Relaxed structures: In0.5Ga0.5P/GaP on GaAs0.75P0.25(001)

Each layer is strained to the substrate's lattice, and an alloy is one quasirandom cell.

Bulk In0.5Ga0.5P, strained in its (001) plane (In0.5Ga0.5P), relaxed in r2SCAN+rVV10:
{"group": "C2", "cell": {"a": 11.194, "b": 11.194, "c": 11.437, "beta": 90.0}, "sites": [["Ga", "4c", 0.12, 0.625, 0.8699], ["Ga", "4c", 0.1211, 0.625, 0.3799], ["Ga", "4c", 0.125, 0.8702, 0.6211], ["Ga", "4c", 0.125, 0.3798, 0.619], ["In", "4c", 0.125, 0.8704, 0.13], ["In", "4c", 0.1251, 0.3795, 0.1294], ["In", "4c", 0.1294, 0.1251, 0.3796], ["In", "4c", 0.1304, 0.1249, 0.8702], ["P", "2a", 0, 0.2493, 0], ["P", "2a", 0, 0.7363, 0], ["P", "2b", 0, 0.2635, 0.5], ["P", "2b", 0, 0.7495, 0.5], ["P", "4c", 0.0064, 0.5068, 0.7398], ["P", "4c", 0.0071, 0.9933, 0.7396], ["P", "4c", 0.2363, 0.7502, 0.7499], ["P", "4c", 0.2429, 0.5068, 0.9892], ["P", "4c", 0.2435, 0.4932, 0.4904], ["P", "4c", 0.2499, 0.2505, 0.7296]]}

A superlattice of the two layers (36 Ga, 12 In and 48 P atoms), relaxed in r2SCAN:
96
Lattice="7.9154 0 0 0 7.9154 0 0 0 33.0168" pbc="T T T"
Ga 3.972 3.973 0.672
Ga 7.895 3.977 0.671
Ga 3.977 7.897 0.689
In 7.894 7.903 0.736
P 1.978 3.961 1.951
P 5.93 4.039 2.032
P 2.101 0.004 2.083
P 5.812 7.826 2.164
Ga 5.891 5.892 3.514
In 2.027 2.027 3.562
In 5.897 2.017 3.56
In 2.016 5.896 3.558
P 7.794 5.931 4.898
P 0.004 1.973 5.035
P 4.075 5.824 5.027
P 3.963 2.091 5.165
Ga 4.001 4 6.522
In 7.878 3.995 6.51
In 3.996 7.876 6.516
In 7.869 7.867 6.514
P 2.087 4.068 7.887
P 5.832 3.962 8.006
P 1.976 7.804 8.007
P 5.932 0.004 8.125
In 2.017 2.015 9.37
Ga 5.896 2.019 9.388
Ga 2.02 5.896 9.362
Ga 5.903 5.904 9.373
P 0.002 5.823 10.627
P 7.808 2.096 10.742
P 3.963 5.93 10.752
P 4.065 1.98 10.867
Ga 3.991 3.993 12.139
Ga 7.876 4 12.113
Ga 4.001 7.875 12.137
In 7.88 7.88 12.091
P 1.97 3.964 13.382
P 2.071 0 13.46
P 5.939 4.074 13.514
P 5.853 7.798 13.592
In 1.995 2.004 14.963
In 5.922 1.998 14.966
In 1.992 5.917 14.97
Ga 5.919 5.917 15.009
P 4.041 5.916 16.449
P 7.827 5.933 16.417
P 0.001 1.98 16.496
P 3.958 1.993 16.528
Ga 3.974 3.972 17.811
Ga 7.898 3.973 17.777
Ga 3.973 7.897 17.78
Ga 7.897 7.898 17.771
P 1.971 3.977 19.098
P 5.944 3.96 19.133
P 1.976 7.893 19.085
P 5.937 7.911 19.12
Ga 1.975 1.976 20.403
Ga 5.939 1.976 20.439
Ga 1.976 5.937 20.438
Ga 5.94 5.938 20.447
P 0.007 1.977 21.749
P 3.949 1.978 21.745
P 0.003 5.938 21.764
P 3.955 5.937 21.759
Ga 0.003 0.002 23.077
Ga 3.955 0.002 23.076
Ga 0.003 3.955 23.078
Ga 3.955 3.955 23.076
P 1.977 0.001 24.399
P 5.938 0.002 24.395
P 1.979 3.957 24.403
P 5.937 3.956 24.399
Ga 1.977 1.976 25.721
Ga 5.939 1.976 25.721
Ga 1.977 5.94 25.722
Ga 5.939 5.939 25.721
P 0.001 1.977 27.047
P 3.957 1.972 27.035
P 3.956 5.945 27.039
P 0.002 5.939 27.051
Ga 3.956 3.955 28.34
Ga 0.003 0.004 28.377
Ga 3.955 0.004 28.374
Ga 0.003 3.955 28.371
P 1.98 0.008 29.711
P 5.936 0.004 29.697
P 1.998 3.951 29.679
P 5.919 3.957 29.665
Ga 1.994 1.994 31.04
Ga 5.922 1.995 31.006
Ga 1.994 5.923 31.005
Ga 5.923 5.924 30.996
P 7.896 2.062 32.313
P 3.962 5.938 32.346
P 7.912 5.858 32.28
P 3.979 1.976 32.38
